Relaxed surfaces of InSiCuS4 (I-4)

Miller indices refer to the conventional cell with roughly a = 5.5 Å, c = 10.0 Å. A slab's termination, or an adsorbate's site, needn't be the most stable one. Unless it was free, the lattice is the bulk crystal's, which may come from another functional.

A (001) slab with H added as an adsorbate (4 Cu, 1 H, 4 In, 16 S and 4 Si atoms, net moment 1 μB), relaxed in r2SCAN+rVV10 with the first 19 atoms held:
29
Lattice="7.3875 0 0 0 7.3875 0 0 0 24.8534" pbc="T T F"
Cu 5.541 5.541 6.881
S 7.382 1.568 7.121
S 3.699 2.126 7.121
S 3.465 5.38 7.174
S 0.229 5.702 7.174
Si 0.02 0.024 8.541
Si 3.674 3.67 8.541
In 3.68 0.134 8.553
In 0.013 3.56 8.553
S 5.323 3.776 9.92
S 5.758 7.305 9.92
S 1.63 0.077 9.955
S 2.064 3.617 9.955
Cu 5.541 1.847 11.177
Cu 1.847 5.541 11.177
S 3.611 1.629 12.433
S 0.082 2.064 12.433
S 7.311 5.324 12.399
S 3.77 5.758 12.399
In 3.847 3.703 13.797
Si 7.368 3.708 13.81
Si 3.71 7.373 13.81
In 7.229 7.38 13.795
S 1.701 3.891 15.148
S 1.987 7.196 15.146
S 5.245 0.006 15.237
S 5.833 3.687 15.237
Cu 1.897 1.853 15.875
H 2.061 1.934 17.386

A (001) slab with H added as an adsorbate (4 Cu, 1 H, 4 In, 16 S and 4 Si atoms), relaxed in r2SCAN+rVV10 with the first 19 atoms held:
29
Lattice="7.3875 0 0 0 7.3875 0 0 0 24.8534" pbc="T T F"
Cu 5.541 5.541 6.881
S 7.382 1.568 7.121
S 3.699 2.126 7.121
S 3.465 5.38 7.174
S 0.229 5.702 7.174
Si 0.02 0.024 8.541
Si 3.674 3.67 8.541
In 3.68 0.134 8.553
In 0.013 3.56 8.553
S 5.323 3.776 9.92
S 5.758 7.305 9.92
S 1.63 0.077 9.955
S 2.064 3.617 9.955
Cu 5.541 1.847 11.177
Cu 1.847 5.541 11.177
S 3.611 1.629 12.433
S 0.082 2.064 12.433
S 7.311 5.324 12.399
S 3.77 5.758 12.399
In 3.465 3.723 13.85
Si 7.337 3.717 13.765
In 0.045 7.365 13.842
Si 3.797 7.382 13.77
S 5.364 0.024 15.207
S 5.663 3.785 15.209
S 2.186 7.202 15.234
H 5.64 2.418 15.339
Cu 1.872 1.897 15.442
S 1.323 3.945 15.382

A (001) slab with H added as an adsorbate (4 Cu, 1 H, 4 In, 16 S and 4 Si atoms), relaxed in r2SCAN+rVV10 with the first 19 atoms held:
29
Lattice="7.3875 0 0 0 7.3875 0 0 0 24.8534" pbc="T T F"
Cu 5.541 5.541 6.881
S 7.382 1.568 7.121
S 3.699 2.126 7.121
S 3.465 5.38 7.174
S 0.229 5.702 7.174
Si 0.02 0.024 8.541
Si 3.674 3.67 8.541
In 3.68 0.134 8.553
In 0.013 3.56 8.553
S 5.323 3.776 9.92
S 5.758 7.305 9.92
S 1.63 0.077 9.955
S 2.064 3.617 9.955
Cu 5.541 1.847 11.177
Cu 1.847 5.541 11.177
S 3.611 1.629 12.433
S 0.082 2.064 12.433
S 7.311 5.324 12.399
S 3.77 5.758 12.399
H 6.098 5.226 11.783
Si 7.225 3.614 13.834
In 3.682 3.696 13.833
Si 3.703 7.377 13.827
In 7.204 0.126 14.085
S 5.707 3.652 15.241
S 1.503 3.967 15.168
S 2.106 7.168 15.253
S 5.106 7.257 15.341
Cu 1.77 1.873 15.413

A (001) slab (4 Cu, 4 In, 16 S and 4 Si atoms), relaxed in r2SCAN+rVV10 with the first 19 atoms held:
28
Lattice="7.3875 0 0 0 7.3875 0 0 0 24.8534" pbc="T T F"
Cu 5.541 5.541 6.881
S 7.382 1.568 7.121
S 3.699 2.126 7.121
S 3.465 5.38 7.174
S 0.229 5.702 7.174
Si 0.02 0.024 8.541
Si 3.674 3.67 8.541
In 3.68 0.134 8.553
In 0.013 3.56 8.553
S 5.323 3.776 9.92
S 5.758 7.305 9.92
S 1.63 0.077 9.955
S 2.064 3.617 9.955
Cu 5.541 1.847 11.177
Cu 1.847 5.541 11.177
S 3.611 1.629 12.433
S 0.082 2.064 12.433
S 7.311 5.324 12.399
S 3.77 5.758 12.399
In 3.829 3.707 13.799
Si 7.363 3.712 13.813
Si 3.712 7.367 13.814
In 7.246 7.373 13.799
S 5.257 0.002 15.234
S 5.821 3.691 15.234
S 1.685 3.928 15.179
S 2.004 7.162 15.177
Cu 1.846 1.852 15.474

A (001) slab with H added as an adsorbate (4 Cu, 1 H, 4 In, 16 S and 4 Si atoms, net moment 1 μB), relaxed in HSE06+D4 with the first 19 atoms held:
29
Lattice="7.3875 0 0 0 7.3875 0 0 0 24.8534" pbc="T T F"
Cu 5.541 5.541 6.881
S 7.382 1.568 7.121
S 3.699 2.126 7.121
S 3.465 5.38 7.174
S 0.229 5.702 7.174
Si 0.02 0.024 8.541
Si 3.674 3.67 8.541
In 3.68 0.134 8.553
In 0.013 3.56 8.553
S 5.323 3.776 9.92
S 5.758 7.305 9.92
S 1.63 0.077 9.955
S 2.064 3.617 9.955
Cu 5.541 1.847 11.177
Cu 1.847 5.541 11.177
S 3.611 1.629 12.433
S 0.082 2.064 12.433
S 7.311 5.324 12.399
S 3.77 5.758 12.399
In 3.834 3.709 13.774
Si 7.363 3.707 13.792
Si 3.707 7.371 13.79
In 7.225 7.379 13.766
S 1.693 3.898 15.115
S 1.982 7.202 15.106
S 5.251 0.006 15.203
S 5.818 3.678 15.2
Cu 2.041 1.87 15.876
H 2.769 2.176 17.175

A (001) slab (4 Cu, 4 In, 16 S and 4 Si atoms), relaxed in HSE06+D4 with the first 19 atoms held:
28
Lattice="7.3875 0 0 0 7.3875 0 0 0 24.8534" pbc="T T F"
Cu 5.541 5.541 6.881
S 7.382 1.568 7.121
S 3.699 2.126 7.121
S 3.465 5.38 7.174
S 0.229 5.702 7.174
Si 0.02 0.024 8.541
Si 3.674 3.67 8.541
In 3.68 0.134 8.553
In 0.013 3.56 8.553
S 5.323 3.776 9.92
S 5.758 7.305 9.92
S 1.63 0.077 9.955
S 2.064 3.617 9.955
Cu 5.541 1.847 11.177
Cu 1.847 5.541 11.177
S 3.611 1.629 12.433
S 0.082 2.064 12.433
S 7.311 5.324 12.399
S 3.77 5.758 12.399
In 3.824 3.71 13.772
Si 7.362 3.714 13.794
Si 3.719 7.367 13.794
In 7.257 7.371 13.772
S 1.686 3.928 15.138
S 2.008 7.153 15.138
S 5.272 0.011 15.196
S 5.809 3.683 15.196
Cu 1.847 1.847 15.49
